Relaxed structures from a DFT study of CH3CH2CH adsorbed on Sc/Si-terminated ScSi(010) (axes c < a < b)

They can include metastable forms and reference structures, such as a clean host or a free molecule. Learned potentials proposed many of the starting structures, and made any amorphous part.

A slab (C3H6Sc32Si32), relaxed in rev-vdW-DF2 with the first 32 atoms held:
73
Lattice="10.8048 0 0 -0.896 10.7675 0 0 0 25" pbc="T T F"
Sc 0.619 0.673 6
Sc 6.022 0.673 6
Sc 3.096 3.365 6
Sc 8.499 3.365 6
Sc 0.171 6.057 6
Sc 5.574 6.057 6
Sc 2.648 8.749 6
Sc 8.051 8.749 6
Si 3.321 0.673 6.562
Si 8.723 0.673 6.562
Si 0.395 3.365 6.562
Si 5.798 3.365 6.562
Si 2.873 6.057 6.562
Si 8.275 6.057 6.562
Si -0.053 8.749 6.562
Si 5.35 8.749 6.562
Si 4.559 2.019 8.182
Si 9.961 2.019 8.182
Si 1.634 4.711 8.182
Si 7.036 4.711 8.182
Si 4.111 7.403 8.182
Si 9.514 7.403 8.182
Si 1.186 10.095 8.182
Si 6.588 10.095 8.182
Sc 1.858 2.019 8.744
Sc 7.26 2.019 8.744
Sc 4.335 4.711 8.744
Sc 9.738 4.711 8.744
Sc 1.41 7.403 8.744
Sc 6.812 7.403 8.744
Sc 3.887 10.095 8.744
Sc 9.289 10.095 8.744
Sc 4.557 2.018 10.937
Sc 9.947 2.014 10.935
Sc 1.628 4.712 10.948
Sc 7.056 4.718 10.935
Sc 4.115 7.415 10.933
Sc 9.52 7.399 10.942
Sc 1.182 10.074 10.938
Sc 6.586 10.101 10.937
Si 1.846 1.983 11.495
Si 7.256 2.028 11.492
Si 4.367 4.723 11.505
Si 9.741 4.709 11.491
Si 1.414 7.397 11.496
Si 6.817 7.408 11.489
Si 3.88 10.096 11.49
Si 9.286 10.088 11.491
Si 6.026 0.669 13.113
Si 3.102 3.353 13.051
Si 0.606 0.66 13.161
Si 8.49 3.368 13.163
Si 0.172 6.057 13.164
Si 5.593 6.076 13.153
Si 8.052 8.749 13.16
Si 2.647 8.753 13.165
Sc 3.313 0.708 13.596
Sc 8.713 0.674 13.571
Sc 0.361 3.349 13.555
Sc 5.753 3.373 13.614
Sc 2.89 6.088 13.583
Sc 8.281 6.053 13.574
Sc -0.049 8.745 13.575
Sc 5.351 8.762 13.567
C 3.698 2.894 14.79
H 4.402 2.042 15
H 1.967 5.211 15.508
H 3.761 5.478 15.815
C 3.094 3.419 16.095
C 2.849 4.931 16.134
H 2.139 2.916 16.357
H 3.781 3.167 16.923
H 2.592 5.29 17.142

A slab (C3H6Sc32Si32), relaxed in rev-vdW-DF2 with the first 32 atoms held:
73
Lattice="10.8048 0 0 -0.896 10.7675 0 0 0 25" pbc="T T F"
Sc 0.619 0.673 6
Sc 6.022 0.673 6
Sc 3.096 3.365 6
Sc 8.499 3.365 6
Sc 0.171 6.057 6
Sc 5.574 6.057 6
Sc 2.648 8.749 6
Sc 8.051 8.749 6
Si 3.321 0.673 6.562
Si 8.723 0.673 6.562
Si 0.395 3.365 6.562
Si 5.798 3.365 6.562
Si 2.873 6.057 6.562
Si 8.275 6.057 6.562
Si -0.053 8.749 6.562
Si 5.35 8.749 6.562
Si 4.559 2.019 8.182
Si 9.961 2.019 8.182
Si 1.634 4.711 8.182
Si 7.036 4.711 8.182
Si 4.111 7.403 8.182
Si 9.514 7.403 8.182
Si 1.186 10.095 8.182
Si 6.588 10.095 8.182
Sc 1.858 2.019 8.744
Sc 7.26 2.019 8.744
Sc 4.335 4.711 8.744
Sc 9.738 4.711 8.744
Sc 1.41 7.403 8.744
Sc 6.812 7.403 8.744
Sc 3.887 10.095 8.744
Sc 9.289 10.095 8.744
Sc 9.944 2.012 10.935
Sc 7.054 4.72 10.929
Sc 4.122 7.427 10.926
Sc 9.535 7.399 10.939
Sc 1.18 10.077 10.93
Sc 6.582 10.115 10.941
Sc 4.548 2.032 10.969
Sc 1.645 4.699 10.972
Si 1.826 1.986 11.446
Si 7.249 2.038 11.517
Si 4.336 4.715 11.516
Si 9.746 4.71 11.504
Si 1.427 7.393 11.512
Si 6.831 7.42 11.459
Si 3.886 10.107 11.5
Si 9.285 10.091 11.496
Si 0.617 0.666 13.139
Si 5.627 6.113 13.077
Si 6.016 0.691 13.181
Si 3.087 3.347 13.162
Si 8.497 3.371 13.171
Si 0.186 6.053 13.165
Si 2.656 8.748 13.163
Si 8.053 8.75 13.151
Sc 3.308 0.667 13.554
Sc 8.722 0.67 13.577
Sc 0.401 3.349 13.596
Sc 5.741 3.408 13.64
Sc 2.921 6.009 13.644
Sc 8.284 6.065 13.571
Sc -0.053 8.746 13.575
Sc 5.355 8.759 13.571
C 3.649 4.104 14.87
H 4.563 4.709 15.111
H 1.177 2.515 15.586
H 1.061 4.335 15.827
C 3.056 3.483 16.145
C 1.523 3.391 16.183
H 3.449 2.464 16.359
H 3.381 4.096 17.004
H 1.14 3.209 17.199

A slab (C3H6Sc32Si32), relaxed in rev-vdW-DF2 with the first 32 atoms held:
73
Lattice="10.8048 0 0 -0.896 10.7675 0 0 0 25" pbc="T T F"
Sc 0.619 0.673 6
Sc 6.022 0.673 6
Sc 3.096 3.365 6
Sc 8.499 3.365 6
Sc 0.171 6.057 6
Sc 5.574 6.057 6
Sc 2.648 8.749 6
Sc 8.051 8.749 6
Si 3.321 0.673 6.562
Si 8.723 0.673 6.562
Si 0.395 3.365 6.562
Si 5.798 3.365 6.562
Si 2.873 6.057 6.562
Si 8.275 6.057 6.562
Si -0.053 8.749 6.562
Si 5.35 8.749 6.562
Si 4.559 2.019 8.182
Si 9.961 2.019 8.182
Si 1.634 4.711 8.182
Si 7.036 4.711 8.182
Si 4.111 7.403 8.182
Si 9.514 7.403 8.182
Si 1.186 10.095 8.182
Si 6.588 10.095 8.182
Sc 1.858 2.019 8.744
Sc 7.26 2.019 8.744
Sc 4.335 4.711 8.744
Sc 9.738 4.711 8.744
Sc 1.41 7.403 8.744
Sc 6.812 7.403 8.744
Sc 3.887 10.095 8.744
Sc 9.289 10.095 8.744
Sc 4.565 2.036 10.935
Sc 9.967 1.998 10.939
Sc 1.626 4.692 10.928
Sc 7.015 4.715 10.941
Sc 9.491 7.39 10.926
Sc 6.606 10.101 10.93
Sc 4.097 7.413 10.969
Sc 1.198 10.084 10.972
Si 3.917 10.129 11.446
Si 1.86 2.01 11.504
Si 7.264 2.024 11.496
Si 4.315 4.72 11.517
Si 9.721 4.691 11.459
Si 1.405 7.401 11.516
Si 6.8 7.403 11.5
Si 9.301 10.078 11.512
Si 6.029 0.676 13.139
Si 0.12 5.998 13.077
Si 0.624 0.659 13.165
Si 3.09 3.366 13.171
Si 8.498 3.363 13.151
Si 5.555 6.061 13.18
Si 8.053 8.741 13.163
Si 2.666 8.759 13.162
Sc 3.338 0.669 13.597
Sc 8.725 0.674 13.575
Sc 0.388 3.355 13.571
Sc 5.801 3.366 13.577
Sc 2.826 6.107 13.639
Sc 8.265 6.051 13.571
Sc -0.001 8.704 13.644
Sc 5.355 8.761 13.554
C 1.952 8.139 14.87
H 1.438 7.17 15.109
H 3.345 10.724 15.582
H 1.52 10.705 15.816
C 2.518 8.781 16.146
C 2.496 10.316 16.177
H 3.562 8.466 16.369
H 1.924 8.416 17.002
H 2.644 10.717 17.192

A slab (C3H6Sc32Si32), relaxed in rev-vdW-DF2 with the first 32 atoms held:
73
Lattice="10.8048 0 0 -0.896 10.7675 0 0 0 25" pbc="T T F"
Sc 0.619 0.673 6
Sc 6.022 0.673 6
Sc 3.096 3.365 6
Sc 8.499 3.365 6
Sc 0.171 6.057 6
Sc 5.574 6.057 6
Sc 2.648 8.749 6
Sc 8.051 8.749 6
Si 3.321 0.673 6.562
Si 8.723 0.673 6.562
Si 0.395 3.365 6.562
Si 5.798 3.365 6.562
Si 2.873 6.057 6.562
Si 8.275 6.057 6.562
Si -0.053 8.749 6.562
Si 5.35 8.749 6.562
Si 4.559 2.019 8.182
Si 9.961 2.019 8.182
Si 1.634 4.711 8.182
Si 7.036 4.711 8.182
Si 4.111 7.403 8.182
Si 9.514 7.403 8.182
Si 1.186 10.095 8.182
Si 6.588 10.095 8.182
Sc 1.858 2.019 8.744
Sc 7.26 2.019 8.744
Sc 4.335 4.711 8.744
Sc 9.738 4.711 8.744
Sc 1.41 7.403 8.744
Sc 6.812 7.403 8.744
Sc 3.887 10.095 8.744
Sc 9.289 10.095 8.744
Sc 9.977 2.005 10.918
Sc 1.631 4.712 10.933
Sc 7.034 4.709 10.945
Sc 4.095 7.417 10.922
Sc 1.186 10.095 10.938
Sc 6.588 10.095 10.938
Sc 4.572 2.034 10.96
Sc 9.501 7.388 10.958
Si 1.879 2.023 11.504
Si 7.265 2.016 11.5
Si 4.325 4.713 11.496
Si 9.74 4.704 11.497
Si 1.39 7.4 11.505
Si 6.809 7.406 11.497
Si 3.887 10.115 11.505
Si 9.289 10.075 11.503
Si 8.555 3.312 13.065
Si 5.517 6.11 13.054
Si 0.632 0.661 13.156
Si 6.028 0.71 13.175
Si 3.121 3.372 13.169
Si 0.132 6.048 13.168
Si 8.043 8.714 13.171
Si 2.635 8.76 13.16
Sc 3.327 0.683 13.6
Sc 8.742 0.656 13.572
Sc 0.412 3.349 13.573
Sc 2.848 6.069 13.572
Sc -0.062 8.74 13.597
Sc 5.332 8.77 13.574
Sc 5.93 3.509 13.808
Sc 8.117 5.896 13.851
C 7.137 4.67 15.384
H 5 4.032 15.632
H 7.847 3.915 15.785
C 5.856 4.63 16.162
H 5.371 5.624 16.223
H 6.333 2.973 17.494
C 5.937 3.998 17.556
H 4.953 3.959 18.05
H 6.622 4.58 18.19

A slab (C3H6Sc32Si32), relaxed in rev-vdW-DF2 with the first 32 atoms held:
73
Lattice="10.8048 0 0 -0.896 10.7675 0 0 0 25" pbc="T T F"
Sc 0.619 0.673 6
Sc 6.022 0.673 6
Sc 3.096 3.365 6
Sc 8.499 3.365 6
Sc 0.171 6.057 6
Sc 5.574 6.057 6
Sc 2.648 8.749 6
Sc 8.051 8.749 6
Si 3.321 0.673 6.562
Si 8.723 0.673 6.562
Si 0.395 3.365 6.562
Si 5.798 3.365 6.562
Si 2.873 6.057 6.562
Si 8.275 6.057 6.562
Si -0.053 8.749 6.562
Si 5.35 8.749 6.562
Si 4.559 2.019 8.182
Si 9.961 2.019 8.182
Si 1.634 4.711 8.182
Si 7.036 4.711 8.182
Si 4.111 7.403 8.182
Si 9.514 7.403 8.182
Si 1.186 10.095 8.182
Si 6.588 10.095 8.182
Sc 1.858 2.019 8.744
Sc 7.26 2.019 8.744
Sc 4.335 4.711 8.744
Sc 9.738 4.711 8.744
Sc 1.41 7.403 8.744
Sc 6.812 7.403 8.744
Sc 3.887 10.095 8.744
Sc 9.289 10.095 8.744
Sc 4.569 2.011 10.948
Sc 9.969 2.009 10.936
Sc 1.622 4.709 10.935
Sc 7.04 4.702 10.925
Sc 4.089 7.428 10.943
Sc 9.521 7.398 10.943
Sc 1.189 10.092 10.944
Sc 6.588 10.105 10.941
Si 1.87 2.018 11.502
Si 7.26 2.011 11.499
Si 4.316 4.674 11.475
Si 9.742 4.706 11.485
Si 1.401 7.405 11.499
Si 6.837 7.417 11.493
Si 3.888 10.107 11.507
Si 9.295 10.087 11.493
Si 5.505 6.085 12.974
Si 8.533 3.337 13.104
Si 0.629 0.665 13.163
Si 6.024 0.707 13.19
Si 3.111 3.364 13.16
Si 0.142 6.051 13.169
Si 8.057 8.739 13.171
Si 2.638 8.763 13.176
Sc 3.331 0.685 13.593
Sc 8.732 0.662 13.575
Sc 0.405 3.359 13.568
Sc 5.883 3.51 13.636
Sc 8.176 5.978 13.601
Sc 2.829 6.06 13.561
Sc -0.06 8.738 13.588
Sc 5.351 8.771 13.57
C 6.129 5.659 14.773
H 6.69 6.521 15.22
H 3.164 5.129 15.649
H 5.126 3.897 15.707
C 5.334 4.995 15.893
H 3.959 6.684 16.174
C 3.967 5.586 16.271
H 5.981 4.976 16.788
H 3.674 5.333 17.302
